Relaxed structures from a DFT study of the (22-45) twin boundary in WC-type TaN

They can include metastable forms and reference structures, such as a clean host or a free molecule. Learned potentials proposed many of the starting structures, and made any amorphous part.

One form of the boundary (54 N and 54 Ta atoms), relaxed in r2SCAN:
108
Lattice="5.0862 0 0 -2.5431 9.3371 0 0 0 26.4501" pbc="T T T"
Ta 0.793 5.471 0.045
N 1.642 3.434 0.26
Ta 0.801 1.38 0.484
N -0.901 8.662 0.729
Ta -1.755 6.612 0.961
N -0.899 4.581 1.175
Ta 3.355 2.54 1.377
N 4.18 0.486 1.616
Ta 0.784 7.773 1.875
N 1.628 5.743 2.108
Ta 0.801 3.687 2.319
N 1.648 1.661 2.522
Ta -1.753 8.956 2.756
N -0.917 6.896 2.991
Ta 3.329 4.793 3.239
N 4.243 2.787 3.332
Ta 3.345 0.831 3.623
N 1.617 8.1 3.905
Ta 0.741 5.992 4.204
N 1.59 3.962 4.338
Ta 0.707 1.898 4.638
N -0.913 9.334 4.65
N -0.992 5.181 5.117
Ta -1.793 7.097 5.065
N 4.214 1.16 5.634
Ta 0.637 8.594 5.822
Ta 2.568 4.266 6.182
N 0.973 4.878 7.267
Ta 1.866 6.773 7.451
Ta 4.403 1.445 7.672
N 0.927 8.919 7.787
N 3.512 3.58 7.971
Ta -0.727 5.617 8.229
Ta 1.702 0.309 8.725
N -1.662 7.654 8.69
N 0.858 2.348 9.029
Ta 1.771 4.362 9.138
N 0.911 6.482 9.45
Ta 1.753 8.538 9.688
N 3.426 1.238 9.86
Ta -0.791 3.245 10.031
N 3.464 5.294 10.287
Ta -0.792 7.335 10.563
N 0.912 0.057 10.782
Ta 1.738 2.093 10.986
N 0.907 4.131 11.206
Ta 1.751 6.162 11.449
N 0.903 8.234 11.698
Ta 4.284 0.954 11.915
N 3.447 2.986 12.124
Ta -0.793 5.012 12.341
N -1.647 7.066 12.58
Ta -0.796 9.125 12.817
N 0.902 1.833 13.052
Ta 1.75 3.866 13.27
N 0.901 5.903 13.485
Ta 1.742 7.957 13.709
N 3.444 0.675 13.954
Ta 4.298 2.725 14.186
N 3.442 4.756 14.4
Ta -0.812 6.797 14.602
N -1.637 8.851 14.841
Ta 1.759 1.564 15.1
N 0.915 3.594 15.333
Ta 1.742 5.65 15.544
N 0.895 7.676 15.747
Ta 4.296 0.381 15.981
N 3.46 2.441 16.216
Ta -0.786 4.544 16.464
N -1.7 6.55 16.557
Ta -0.802 8.506 16.848
N 0.926 1.238 17.13
Ta 1.802 3.346 17.429
N 0.953 5.375 17.563
N 3.456 0.003 17.875
Ta 1.836 7.439 17.864
Ta 4.336 2.24 18.29
N 3.535 4.157 18.342
N -1.671 8.177 18.859
Ta 1.907 0.743 19.047
Ta -0.025 5.072 19.407
N 1.57 4.459 20.492
Ta 0.677 2.564 20.676
Ta -1.859 7.892 20.897
N 1.616 0.418 21.012
N -0.969 5.757 21.196
Ta 3.27 3.72 21.454
N 4.205 1.683 21.916
Ta 0.841 9.028 21.95
N 1.685 6.989 22.254
Ta 0.773 4.975 22.363
N 1.632 2.855 22.675
Ta 0.79 0.799 22.913
N -0.883 8.099 23.085
Ta 3.335 6.092 23.256
N -0.921 4.043 23.512
Ta 3.335 2.002 23.788
N 1.632 9.28 24.007
Ta 0.805 7.244 24.211
N 1.637 5.206 24.431
Ta 0.792 3.175 24.674
N 1.64 1.103 24.923
Ta -1.741 8.383 25.14
N -0.904 6.351 25.349
Ta 3.336 4.325 25.566
N 4.19 2.271 25.805
Ta 3.339 0.212 26.042
N 1.641 7.504 26.277

One form of the boundary (54 N and 54 Ta atoms), relaxed in r2SCAN:
108
Lattice="5.0862 0 0 -2.5431 9.3371 0 0 0 25.6276" pbc="T T T"
Ta 1.401 6.295 0.12
N 2.255 4.242 0.35
Ta 1.401 2.185 0.589
N 2.251 0.138 0.829
Ta -1.143 7.444 1.042
N -0.302 5.41 1.259
Ta 3.946 3.354 1.486
N -0.293 1.299 1.731
Ta 1.409 8.59 1.968
N 2.255 6.559 2.17
Ta 1.399 4.525 2.374
N 2.248 2.448 2.592
Ta 1.405 0.391 2.879
N -0.292 7.716 3.116
Ta -1.146 5.679 3.34
N -0.336 3.654 3.519
Ta 3.93 1.556 3.771
N 2.264 8.865 4.044
Ta 1.403 6.821 4.217
N 2.256 4.763 4.36
Ta 1.35 2.75 4.515
N 2.255 0.721 4.923
N -0.299 6.013 5.252
Ta -1.083 7.953 5.268
Ta 3.773 3.806 5.603
N -0.259 1.879 5.664
Ta 1.423 9.112 6.132
Ta 1.519 1.627 6.842
N 0.276 4.148 6.986
Ta 1.233 5.941 6.985
N 0.248 7.888 7.293
N 2.862 2.934 7.707
Ta 3.668 4.854 8.076
N 2.789 6.8 8.32
Ta -1.327 8.757 8.373
N 0.404 1.625 8.66
Ta 1.158 3.651 8.866
N 0.317 5.715 9.137
Ta 1.141 7.724 9.291
N 2.803 0.36 9.631
Ta 3.706 2.368 9.671
N 2.849 4.473 10.032
Ta -1.405 6.554 10.264
N -2.258 8.58 10.447
Ta 1.153 1.274 10.654
N 0.291 3.324 10.895
Ta 1.141 5.376 11.143
N 0.304 7.425 11.376
Ta 3.678 0.123 11.586
N 2.844 2.158 11.794
Ta 3.686 4.188 12.025
N 2.834 6.254 12.282
Ta -1.404 8.311 12.507
N 0.296 1.014 12.726
Ta 1.143 3.043 12.934
N 0.288 5.095 13.164
Ta 1.142 7.153 13.403
N 0.292 9.199 13.643
Ta 3.686 1.893 13.856
N 2.846 3.927 14.073
Ta -1.403 5.983 14.3
N 2.836 8.038 14.545
Ta 1.135 0.747 14.782
N 0.288 2.778 14.983
Ta 1.144 4.812 15.187
N 0.295 6.89 15.406
Ta 1.138 8.946 15.693
N 2.835 1.621 15.929
Ta 3.689 3.658 16.154
N 2.879 5.683 16.333
Ta -1.387 7.781 16.585
N 0.279 0.472 16.858
Ta 1.14 2.516 17.031
N 0.288 4.574 17.174
Ta 1.193 6.587 17.329
N 0.288 8.617 17.737
Ta 3.626 1.384 18.082
N 2.842 3.324 18.065
Ta -1.23 5.531 18.417
N 2.802 7.458 18.478
Ta 1.12 0.225 18.946
Ta 1.024 7.71 19.656
Ta 1.31 3.396 19.799
N 2.267 5.189 19.8
N 2.295 1.449 20.107
N -0.318 6.403 20.521
Ta -1.125 4.483 20.889
N -0.246 2.537 21.134
Ta 3.87 0.58 21.187
N 2.139 7.712 21.474
Ta 1.385 5.686 21.679
N 2.227 3.622 21.95
Ta 1.402 1.613 22.104
N -0.26 8.978 22.445
Ta -1.163 6.969 22.484
N -0.305 4.864 22.846
Ta 3.948 2.783 23.078
N 4.801 0.757 23.261
Ta 1.39 8.063 23.468
N 2.252 6.014 23.709
Ta 1.402 3.962 23.957
N 2.239 1.913 24.19
Ta -1.135 9.214 24.399
N -0.301 7.179 24.607
Ta -1.143 5.149 24.839
N -0.291 3.083 25.095
Ta 3.947 1.027 25.321
N 2.247 8.324 25.539

One form of the boundary (54 N and 54 Ta atoms), relaxed in r2SCAN:
108
Lattice="5.0862 0 0 -2.5431 9.3371 0 0 0 26.0734" pbc="T T T"
N 2.764 6.178 0.156
Ta 1.927 4.132 0.373
N 2.78 2.076 0.615
Ta 1.93 0.033 0.862
N 0.228 7.335 1.093
Ta -0.612 5.295 1.285
N 0.235 3.239 1.506
Ta 4.474 1.172 1.768
N 2.769 8.487 2.013
Ta 1.936 6.447 2.214
N 2.76 4.398 2.416
Ta 1.93 2.34 2.646
N 2.773 0.307 2.923
Ta -0.621 7.609 3.14
N 0.241 5.591 3.338
Ta -0.62 3.54 3.516
N 0.229 1.486 3.802
Ta 1.915 8.723 4.121
N 2.813 6.7 4.165
N 2.774 2.656 4.531
Ta 1.975 4.657 4.472
Ta 1.868 0.599 5.002
N 0.168 7.931 5.166
N 0.202 3.921 5.406
Ta -0.691 5.837 5.389
Ta 4.299 1.831 5.769
N -2.445 9.271 6.061
N 2.778 0.929 7.077
Ta 0.783 8.036 7.239
Ta 0.599 3.783 7.356
N -0.286 6.194 7.362
Ta 0.874 0.846 7.813
Ta 3.079 2.878 8.107
N 2.241 4.858 8.414
Ta 3.114 6.859 8.424
N 2.206 8.807 8.742
N -0.315 3.873 9.202
Ta 0.587 5.82 9.349
N -0.25 7.835 9.554
Ta 3.212 0.498 9.761
N 2.437 2.593 10.134
Ta 3.156 4.618 10.31
N 2.311 6.672 10.495
Ta -1.933 8.722 10.666
N -0.255 1.369 11.025
Ta 0.629 3.377 11.105
N -0.22 5.503 11.403
Ta 0.609 7.552 11.61
N 2.311 0.237 11.822
Ta 3.177 2.262 12.076
N 2.303 4.324 12.311
Ta 3.156 6.388 12.527
N 2.312 8.421 12.757
Ta 0.612 1.116 12.98
N -0.221 3.16 13.192
Ta 0.616 5.205 13.41
N -0.237 7.261 13.652
Ta 0.613 9.304 13.899
N 2.315 2.002 14.13
Ta 3.155 4.042 14.322
N 2.308 6.098 14.542
Ta -1.931 8.165 14.805
N -0.226 0.85 15.049
Ta 0.607 2.89 15.251
N -0.217 4.939 15.453
Ta 0.614 6.997 15.683
N -0.23 9.03 15.96
Ta 3.164 1.728 16.177
N 2.302 3.747 16.375
Ta 3.163 5.797 16.553
N 2.314 7.851 16.839
Ta 0.628 0.614 17.157
N -0.269 2.637 17.202
Ta 0.568 4.68 17.508
N -0.231 6.681 17.568
Ta 0.675 8.738 18.038
N 2.375 1.407 18.203
Ta 3.235 3.5 18.425
N 2.341 5.416 18.443
Ta -1.756 7.506 18.806
N 4.988 0.066 19.098
N -0.235 8.408 20.113
Ta 1.76 1.301 20.275
N 2.829 3.143 20.399
Ta 1.944 5.554 20.393
Ta 1.669 8.491 20.85
Ta -0.536 6.459 21.144
Ta -0.571 2.478 21.461
N 0.302 4.479 21.451
N 0.337 0.53 21.779
N 2.858 5.465 22.239
Ta 1.956 3.517 22.386
N 2.793 1.502 22.591
Ta -0.668 8.839 22.798
N 0.106 6.745 23.171
Ta -0.613 4.719 23.347
N 0.232 2.665 23.532
Ta 4.476 0.615 23.703
Ta 1.914 5.96 24.142
N 2.799 7.968 24.062
N 2.763 3.834 24.439
Ta 1.934 1.785 24.647
N 0.232 9.1 24.859
Ta -0.634 7.075 25.113
N 0.24 5.013 25.347
Ta -0.613 2.949 25.564
N 0.231 0.916 25.794
Ta 1.932 8.221 26.017

One form of the boundary (110 N and 110 Ta atoms), relaxed in r2SCAN:
220
Lattice="10.1724 0 0 -2.5431 9.3371 0 0 0 26.6493" pbc="T T T"
Ta 3.239 5.434 0.121
Ta 8.326 5.434 0.12
N 4.089 3.397 0.322
N 9.172 3.397 0.32
Ta 3.245 1.343 0.564
Ta 8.326 1.347 0.553
N 1.544 8.626 0.82
N 6.627 8.632 0.805
Ta 0.69 6.581 1.049
Ta 5.774 6.583 1.032
N 1.546 4.548 1.245
N 6.627 4.546 1.23
Ta 5.792 2.5 1.444
Ta 0.711 2.506 1.452
N 6.622 0.449 1.685
N 1.544 0.454 1.698
Ta -1.858 7.745 1.955
Ta 3.225 7.743 1.967
N -1.009 5.709 2.178
N 4.074 5.716 2.177
Ta 8.327 3.649 2.371
Ta 3.247 3.667 2.383
N 4.096 1.621 2.591
N 9.172 1.633 2.598
Ta 5.763 8.923 2.829
Ta 0.68 8.916 2.865
N 1.529 6.859 3.087
N 6.609 6.859 3.052
Ta 0.699 4.754 3.321
Ta 5.774 4.758 3.288
N 1.602 2.756 3.394
N 6.676 2.76 3.383
Ta 0.722 0.801 3.716
Ta 5.771 0.793 3.719
N -1.046 8.058 3.997
N 4.052 8.072 3.986
Ta 3.193 5.955 4.299
Ta 8.288 5.969 4.262
N -1.055 3.938 4.371
N 4.079 3.969 4.397
Ta 8.24 1.903 4.695
Ta 3.197 1.962 4.692
N 6.616 9.33 4.721
N 1.477 9.325 4.857
Ta 5.726 7.074 5.113
N 1.475 5.073 5.231
N 6.612 5.144 5.153
Ta 0.665 7.019 5.164
N 1.576 1.15 5.662
N 6.535 1.156 5.662
Ta -2.125 8.427 5.909
Ta 3.109 8.639 6.085
Ta -0.165 4.137 6.246
Ta 5.174 4.278 6.211
N 8.837 2.271 6.566
Ta 0.312 9.31 6.829
N 3.527 4.765 7.416
Ta 2.716 2.857 7.549
N 8.604 4.857 7.465
Ta 7.299 1.674 7.621
Ta -0.73 6.719 7.588
Ta 4.478 6.755 7.61
N -1.543 8.777 7.868
N 3.692 8.989 7.967
N 0.955 3.636 8.125
N 6.15 3.581 8.104
Ta 6.933 5.627 8.404
Ta 1.835 5.68 8.359
N 0.937 7.732 8.731
N 6.072 7.701 8.845
Ta 9.536 0.339 8.915
Ta 4.495 0.373 8.907
N 8.617 2.389 9.246
N 3.6 2.417 9.252
Ta -0.696 4.386 9.323
Ta 4.435 4.417 9.347
N -1.55 6.502 9.618
N 3.54 6.516 9.588
Ta -0.692 8.585 9.806
Ta 4.436 8.582 9.849
N 0.953 1.242 10.147
N 6.086 1.262 10.127
Ta 1.816 3.248 10.24
Ta 6.937 3.25 10.215
N 1.016 5.335 10.438
N 6.106 5.322 10.473
Ta 1.845 7.397 10.687
Ta 6.943 7.372 10.728
N 3.547 0.1 10.931
N 8.651 0.089 10.952
Ta 4.395 2.131 11.192
Ta 9.463 2.119 11.189
N 3.54 4.178 11.384
N 8.628 4.165 11.388
Ta -0.689 6.208 11.605
Ta 4.391 6.209 11.617
N -1.532 8.262 11.856
N 3.547 8.264 11.858
Ta 1.834 0.973 12.09
Ta 6.929 0.981 12.106
N 0.998 3.014 12.302
N 6.09 3.018 12.308
Ta 6.935 5.046 12.518
Ta 1.846 5.054 12.503
N 1.005 7.105 12.729
N 6.084 7.097 12.752
Ta 6.934 9.148 13.001
Ta 1.849 9.154 12.988
N 3.548 1.864 13.23
N 8.631 1.865 13.238
Ta -0.697 3.903 13.445
Ta 4.391 3.903 13.446
N -1.543 5.94 13.645
N 3.54 5.94 13.646
Ta -0.697 7.99 13.877
Ta 4.384 7.995 13.889
N 1.002 0.705 14.13
N 6.086 0.711 14.145
Ta 1.856 2.754 14.357
Ta 6.939 2.756 14.374
N 1.003 4.791 14.555
N 6.084 4.789 14.57
Ta 1.837 6.837 14.769
Ta 6.919 6.831 14.777
N 1.007 8.888 15.01
N 6.085 8.883 15.023
Ta 4.404 1.594 15.292
Ta 9.487 1.592 15.279
N 3.556 3.621 15.501
N 8.638 3.628 15.502
Ta -0.698 5.688 15.695
Ta 4.383 5.67 15.708
N -1.543 7.704 15.922
N 3.533 7.716 15.916
Ta 1.867 0.414 16.153
Ta 6.949 0.421 16.19
N 1.02 2.478 16.377
N 6.1 2.478 16.411
Ta 1.856 4.579 16.613
Ta 6.931 4.583 16.646
N 0.953 6.577 16.708
N 6.027 6.581 16.718
Ta 1.859 8.544 17.044
Ta 6.907 8.536 17.04
N 3.577 1.265 17.311
N 8.675 1.28 17.322
Ta -0.659 3.368 17.587
Ta 4.436 3.382 17.623
N 3.55 5.368 17.721
N 8.685 5.399 17.696
N 1.014 0.007 18.045
Ta -0.611 7.434 18.019
Ta 4.432 7.375 18.017
N 6.152 0.012 18.182
Ta 1.903 2.264 18.438
Ta 6.964 2.318 18.488
N 1.018 4.193 18.478
N 6.154 4.264 18.556
N 1.095 8.181 18.986
N 6.053 8.187 18.986
Ta 9.754 0.91 19.233
Ta 4.52 0.699 19.41
Ta 2.455 5.059 19.536
Ta 7.795 5.2 19.57
N -1.208 7.066 19.891
Ta 7.317 0.027 20.154
N 4.103 4.573 20.74
N -0.975 4.48 20.79
Ta 3.151 2.582 20.935
Ta 8.359 2.618 20.912
Ta 4.913 6.48 20.873
Ta 0.331 7.663 20.946
N 9.172 0.56 21.193
N 3.937 0.348 21.292
N 6.674 5.702 21.45
N 1.479 5.756 21.428
Ta 0.696 3.71 21.729
Ta 5.794 3.657 21.683
N 6.692 1.605 22.056
N 1.557 1.636 22.17
Ta -1.907 8.998 22.24
Ta 3.134 8.964 22.232
Ta 8.325 4.951 22.647
N -0.987 6.948 22.571
N 4.029 6.92 22.577
Ta 3.194 4.92 22.672
N 4.09 2.822 22.913
N 9.18 2.835 22.943
Ta 8.322 0.752 23.13
Ta 3.193 0.755 23.173
Ta 0.693 6.087 23.54
N 1.543 8.075 23.452
N 6.676 8.096 23.472
Ta 5.813 6.089 23.565
N 1.523 4.015 23.798
N 6.613 4.002 23.762
Ta 5.784 1.94 24.012
Ta 0.686 1.965 24.052
N -1.022 9.248 24.277
N 4.083 9.237 24.255
Ta -1.833 7.218 24.514
Ta 3.235 7.206 24.517
N -0.999 5.172 24.713
N 4.09 5.159 24.709
Ta 3.239 3.128 24.942
Ta 8.318 3.129 24.93
N 4.082 1.073 25.182
N 9.161 1.075 25.18
Ta 0.7 8.356 25.431
Ta 5.795 8.364 25.415
N 1.539 6.319 25.633
N 6.631 6.323 25.627
Ta 0.694 4.291 25.843
Ta 5.783 4.283 25.827
N 1.545 2.24 26.077
N 6.625 2.232 26.053
Ta 0.695 0.189 26.326
Ta 5.781 0.183 26.313
N -1.002 7.472 26.563
N 4.082 7.473 26.555

The cleaved cell (54 N and 54 Ta atoms, net moment 1.2 μB), relaxed in r2SCAN:
108
Lattice="5.0862 0 0 -2.5431 9.3371 0 0 0 39.4501" pbc="T T F"
Ta 1.739 6.878 7.178
N 0.945 8.947 7.331
Ta 4.336 1.432 7.558
N 3.545 3.567 7.812
Ta -0.866 5.511 7.88
N -1.715 7.601 8.276
Ta 1.701 0.289 8.372
N 0.874 2.314 8.722
Ta 1.781 4.338 8.746
N 0.904 6.468 9.039
Ta 1.727 8.519 9.342
N 3.461 1.221 9.53
Ta -0.781 3.24 9.757
N 3.432 5.278 9.947
Ta -0.811 7.313 10.198
N 0.916 0.031 10.433
Ta 1.745 2.074 10.663
N 0.911 4.125 10.866
Ta 1.735 6.145 11.095
N 0.892 8.211 11.353
Ta 4.291 0.925 11.592
N 3.446 2.971 11.807
Ta -0.796 5.007 12.013
N -1.658 7.047 12.225
Ta -0.798 9.102 12.475
N 0.903 1.814 12.715
Ta 1.749 3.852 12.937
N 0.899 5.889 13.142
Ta 1.738 7.936 13.371
N 3.442 0.655 13.617
Ta 4.297 2.708 13.854
N 3.438 4.741 14.062
Ta -0.816 6.782 14.266
N -1.64 8.831 14.499
Ta 1.758 1.544 14.765
N 0.914 3.577 14.994
Ta 1.741 5.633 15.21
N 0.894 7.661 15.404
Ta 4.296 0.364 15.645
N 3.458 2.424 15.878
Ta -0.79 4.529 16.128
N -1.701 6.533 16.219
Ta -0.799 8.487 16.516
N 0.924 1.223 16.794
Ta 1.798 3.329 17.092
N 0.947 5.359 17.227
N 3.459 0.001 17.538
Ta 1.826 7.428 17.524
Ta 4.333 2.227 17.954
N 3.532 4.141 18.005
N -1.668 8.164 18.526
Ta 1.907 0.729 18.713
Ta -0.03 5.055 19.072
N 1.565 4.449 20.159
Ta 0.675 2.55 20.34
Ta -1.869 7.881 20.558
N 1.609 0.403 20.678
N -0.974 5.743 20.859
Ta 3.262 3.704 21.117
N 4.198 1.668 21.581
Ta 0.835 9.014 21.615
N 1.677 6.972 21.919
Ta 0.766 4.959 22.028
N 1.625 2.842 22.343
Ta 0.783 0.785 22.577
N -0.89 8.085 22.751
Ta 3.328 6.076 22.921
N -0.928 4.027 23.183
Ta 3.328 1.987 23.452
N 1.625 9.265 23.672
Ta 0.8 7.227 23.874
N 1.632 5.19 24.101
Ta 0.786 3.159 24.34
N 1.634 1.089 24.59
Ta -1.746 8.368 24.8
N -0.908 6.333 25.018
Ta 3.331 4.307 25.234
N 4.182 2.258 25.479
Ta 3.335 0.2 25.703
N 1.638 7.487 25.936
Ta 0.789 5.452 26.163
N 1.636 3.418 26.389
Ta 0.794 1.366 26.598
N -0.906 8.649 26.835
Ta -1.758 6.598 27.073
N -0.896 4.56 27.305
Ta 3.347 2.525 27.505
N 4.177 0.472 27.724
Ta 0.777 7.758 27.967
N 1.633 5.725 28.225
Ta 0.801 3.664 28.453
N 1.644 1.644 28.646
Ta -1.752 8.948 28.858
N -0.944 6.895 29.107
Ta 3.339 4.791 29.354
N 4.235 2.763 29.465
Ta 3.328 0.779 29.753
N 1.606 8.066 29.994
Ta 0.727 6.017 30.279
N 1.582 3.96 30.485
Ta 0.602 1.793 30.797
N -0.879 9.305 30.792
Ta -1.712 7.27 31.15
N -0.948 5.246 31.348
N 4.165 0.982 31.669
Ta 0.849 8.364 31.967
Ta 2.446 4.701 32.09
N 1.67 6.496 32.272
